Relaxed crystal structures

Ga4V2O9 (C2/c), relaxed in r2SCAN+U:
{"group": "C2/c", "cell": {"a": 8.62, "b": 5.064, "c": 13.548, "beta": 89.62}, "sites": [["Ga", "8f", 0.6661, -0.0025, 0.022], ["Ga", "8f", 0.665, 0.0036, 0.3133], ["V", "8f", 0.9978, 0.0043, 0.1468], ["O", "4e", 0, 0.3144, 0.25], ["O", "8f", 0.8476, 0.8479, 0.2499], ["O", "8f", 0.8172, 0.8485, 0.9177], ["O", "8f", 0.1701, 0.8062, 0.9163], ["O", "8f", 0.0164, 0.3552, 0.918]]}
